Relaxed structures: Pnma NiGe(001) on I-42d CuInTe2(110)

6 cells of NiGe(001) on 2 of CuInTe2(110), with [1-20] along [1-10]; the film is strained by +4.6% and −4.7% in the plane and +0.6% along its normal. The learned potential PET-MAD placed the film on the substrate, for up to three pairs of terminations. DFT then relaxed up to 6 Å on each side of the interface, with the rest of the substrate held and the rest of the film rigid, and the same atoms of each slab alone.

The interface (22 Cu, 48 Ge, 22 In, 48 Ni and 44 Te atoms), relaxed in r2SCAN+rVV10:
184
Lattice="5.0725 7.1672 0 -10.1268 7.1672 0 0 0 48" pbc="T T F"
Te -5.306 6.181 6.954
Te 2.293 6.181 6.954
Te -0.016 2.795 7.064
Te -2.543 9.963 7.064
Cu -5.442 3.858 7.874
Cu 2.158 3.858 7.874
In -3.055 7.349 7.887
In 4.545 7.349 7.887
Cu -6.12 7.069 9.217
Cu 1.48 7.069 9.217
Te -6.368 9.681 9.282
Te 1.232 9.681 9.282
In -1.269 3.646 9.412
In -3.797 10.814 9.412
Te -8.665 6.422 9.582
Te -1.065 6.421 9.582
Te -4.971 6.36 11.433
Te 2.629 6.36 11.433
Cu -10.125 7.165 11.569
Cu -2.525 7.165 11.569
In -7.586 10.718 11.587
In 0.013 10.718 11.587
Te -0.085 2.565 11.736
Te -2.612 9.732 11.736
Te -1.348 6.149 13.631
Te -3.875 13.316 13.631
Cu -1.264 3.584 13.781
In -6.327 7.167 13.781
In 1.273 7.167 13.781
Cu -3.791 10.751 13.781
Te -3.711 2.81 13.931
Te -6.238 9.977 13.931
Te 0.089 2.81 15.826
Te -2.438 9.977 15.826
In 0 0 15.976
Cu -5.063 3.584 15.976
Cu 2.536 3.584 15.976
In -2.527 7.167 15.976
Te -5.148 6.149 16.127
Te 2.452 6.149 16.127
Te -6.412 9.732 18.021
Te 1.188 9.732 18.021
In -1.264 3.584 18.172
Cu -6.327 7.167 18.172
Cu 1.273 7.167 18.172
In -3.791 10.751 18.172
Te -8.774 6.394 18.322
Te -1.174 6.394 18.322
Te -4.974 6.394 20.216
Te 2.625 6.394 20.216
Cu 0 0 20.367
In -5.063 3.584 20.367
In 2.536 3.584 20.367
Cu -2.527 7.167 20.367
Te -0.085 2.565 20.517
Te -2.612 9.732 20.517
Te -1.348 6.149 22.411
Te -3.875 13.316 22.411
Cu -1.264 3.584 22.562
In -6.327 7.167 22.562
In 1.273 7.167 22.562
Cu -3.791 10.751 22.562
Te -3.711 2.81 22.712
Te -6.238 9.977 22.712
Te 0.162 2.745 24.515
Te -2.56 10.016 24.649
Cu -0.142 10.76 24.607
In -2.516 7.213 24.76
Cu -7.558 10.75 24.78
In -5.025 14.277 24.801
Te -5.116 6.132 24.896
Te 2.44 6.146 24.917
In -1.403 3.589 26.644
Te 1.064 9.885 26.706
Te -6.486 9.651 26.849
Cu 1.232 7.318 26.94
Cu -6.214 7.117 26.966
Te -1.192 6.338 27.094
In -3.926 10.751 27.069
Te -8.661 6.401 27.152
Te 2.978 6.242 28.566
Te -2.138 9.366 28.78
Te -0.269 2.864 29.091
Te -5.132 6.425 29.246
Cu -9.934 7.433 29.188
In -7.553 10.623 29.316
In 0.926 8.702 29.383
Cu -2.5 6.799 29.46
Ge -8.059 7.976 30.637
Ge -3.135 4.712 30.681
Ge 0.007 6.272 30.656
Ge -4.911 9.951 30.691
Ge -1.504 10.787 30.955
Ge 3.584 7.205 31.1
Ni -0.902 4.117 31.26
Ni 2.173 5.298 31.3
Ni -5.813 7.782 31.264
Ni -2.875 8.832 31.332
Ni 0.721 10.078 31.475
Ni -4.414 13.588 31.552
Ni -7.16 9.944 31.741
Ni 0.053 1.706 31.884
Ni -5.168 5.275 31.875
Ni -1.954 6.415 31.908
Ni 1.491 7.702 31.974
Ni -3.514 11.291 32.034
Ge -5.836 11.934 32.439
Ge -2.228 2.491 32.526
Ge -7.335 6.139 32.505
Ge -0.756 8.46 32.494
Ge 0.998 3.743 32.593
Ge -4.029 7.285 32.622
Ge -6.359 8.615 33.537
Ge -1.302 4.969 33.583
Ge 2.047 6.195 33.633
Ge -3.005 9.761 33.639
Ge -4.664 3.802 33.653
Ge -9.747 7.409 33.682
Ni -3.474 5.799 34.29
Ni -0.141 7.013 34.251
Ni 3.251 8.2 34.337
Ni -8.541 9.39 34.273
Ni -5.172 10.612 34.289
Ni -1.794 11.806 34.283
Ni -2.626 3.425 34.842
Ni 0.713 4.615 34.829
Ni 4.077 5.803 34.792
Ni -7.674 7.03 34.822
Ni -4.357 8.203 34.842
Ni -0.977 9.398 34.809
Ge -0.447 2.586 35.491
Ge -5.514 6.172 35.49
Ge -2.142 7.375 35.49
Ge 1.211 8.578 35.474
Ge -7.207 10.954 35.484
Ge -3.829 12.181 35.466
Ge -3.177 4.902 36.554
Ge 0.201 6.097 36.554
Ge 3.58 7.292 36.554
Ge -8.241 8.486 36.554
Ge -4.862 9.681 36.554
Ge -1.483 10.875 36.554
Ni -0.993 4.088 37.198
Ni 2.386 5.283 37.198
Ni -6.056 7.672 37.198
Ni -2.678 8.866 37.198
Ni 0.701 10.061 37.198
Ni -4.363 13.644 37.198
Ni -0.14 1.679 37.766
Ni -5.203 5.263 37.766
Ni -1.824 6.458 37.766
Ni 1.554 7.652 37.766
Ni -6.888 10.041 37.766
Ni -3.509 11.236 37.766
Ge -2.324 2.477 38.331
Ge 1.055 3.671 38.331
Ge -7.387 6.06 38.331
Ge -4.008 7.255 38.331
Ge -0.63 8.449 38.331
Ge -5.693 12.033 38.331
Ge -4.685 3.795 39.531
Ge -1.306 4.989 39.531
Ge 2.072 6.184 39.531
Ge -9.748 7.378 39.531
Ge -6.37 8.573 39.531
Ge -2.991 9.767 39.531
Ni -3.482 5.767 40.061
Ni -0.103 6.962 40.061
Ni 3.276 8.156 40.061
Ni -8.545 9.351 40.061
Ni -5.167 10.545 40.061
Ni -1.788 11.74 40.061
Ni -2.621 3.334 40.534
Ni 0.757 4.528 40.534
Ni -7.685 6.917 40.534
Ni -4.306 8.112 40.534
Ni -0.928 9.306 40.534
Ni -5.991 12.89 40.534
Ge -0.462 2.599 41.088
Ge -5.525 6.182 41.088
Ge -2.146 7.377 41.088
Ge 1.232 8.571 41.088
Ge -7.21 10.96 41.088
Ge -3.831 12.155 41.088

The strained slab of Pnma NiGe(001) alone (48 Ge and 48 Ni atoms), relaxed in r2SCAN+rVV10:
96
Lattice="5.0725 7.1672 0 -10.1268 7.1672 0 0 0 24" pbc="T T F"
Ge 0.179 6.074 6.832
Ge -8.262 8.461 6.831
Ge -1.506 10.852 6.832
Ge -3.239 4.986 6.876
Ge 3.518 7.378 6.877
Ge -4.924 9.765 6.876
Ni -1.077 4.157 7.494
Ni 2.368 5.376 7.495
Ni -6.074 7.764 7.495
Ni -2.762 8.935 7.494
Ni 0.682 10.152 7.496
Ni -4.448 13.713 7.494
Ni -0.141 1.728 7.973
Ni -5.285 5.281 7.976
Ni -1.828 6.505 7.973
Ni 1.471 7.671 7.977
Ni -6.971 10.059 7.976
Ni -3.512 11.283 7.973
Ge -2.349 2.479 8.459
Ge 1.006 3.741 8.459
Ge -7.437 6.129 8.458
Ge -4.034 7.257 8.46
Ge -0.68 8.518 8.459
Ge -5.719 12.034 8.46
Ge -4.711 3.827 9.675
Ge -1.328 5.024 9.674
Ge 2.047 6.216 9.675
Ge -9.77 7.413 9.674
Ge -6.396 8.605 9.675
Ge -3.013 9.802 9.674
Ni 1.546 2.262 10.253
Ni -3.512 5.834 10.268
Ni -0.139 7.04 10.253
Ni 3.246 8.223 10.268
Ni -5.197 10.612 10.269
Ni -1.824 11.818 10.253
Ni -2.668 3.424 10.813
Ni 0.71 4.623 10.817
Ni 4.09 5.813 10.812
Ni -7.732 7.012 10.817
Ni -4.353 8.202 10.813
Ni -0.975 9.401 10.817
Ge -0.472 2.602 11.465
Ge -5.54 6.183 11.465
Ge -2.157 7.38 11.465
Ge 1.217 8.573 11.465
Ge -7.225 10.962 11.465
Ge -3.842 12.158 11.465
Ge -3.2 4.898 12.537
Ge 0.179 6.092 12.537
Ge 3.558 7.287 12.537
Ge -8.263 8.481 12.537
Ge -4.884 9.676 12.537
Ge -1.506 10.87 12.537
Ni -1.015 4.083 13.181
Ni 2.363 5.278 13.181
Ni -6.079 7.667 13.181
Ni -2.7 8.861 13.181
Ni 0.679 10.056 13.181
Ni -4.385 13.64 13.181
Ni -0.162 1.675 13.749
Ni -5.225 5.258 13.749
Ni -1.847 6.453 13.749
Ni 1.532 7.647 13.749
Ni -6.91 10.036 13.749
Ni -3.531 11.231 13.749
Ge -2.346 2.472 14.314
Ge 1.033 3.666 14.314
Ge -7.409 6.056 14.314
Ge -4.03 7.25 14.314
Ge -0.652 8.445 14.314
Ge -5.715 12.028 14.314
Ge -4.707 3.79 15.514
Ge -1.329 4.984 15.514
Ge 2.05 6.179 15.514
Ge -9.771 7.373 15.514
Ge -6.392 8.568 15.514
Ge -3.013 9.762 15.514
Ni -3.504 5.762 16.044
Ni -0.125 6.957 16.044
Ni 3.253 8.151 16.044
Ni -8.567 9.346 16.044
Ni -5.189 10.54 16.044
Ni -1.81 11.735 16.044
Ni -2.644 3.329 16.517
Ni 0.735 4.523 16.517
Ni -7.707 6.912 16.517
Ni -4.328 8.107 16.517
Ni -0.95 9.301 16.517
Ni -6.013 12.885 16.517
Ge -0.484 2.594 17.071
Ge -5.547 6.178 17.071
Ge -2.168 7.372 17.071
Ge 1.21 8.567 17.071
Ge -7.232 10.956 17.071
Ge -3.853 12.15 17.071
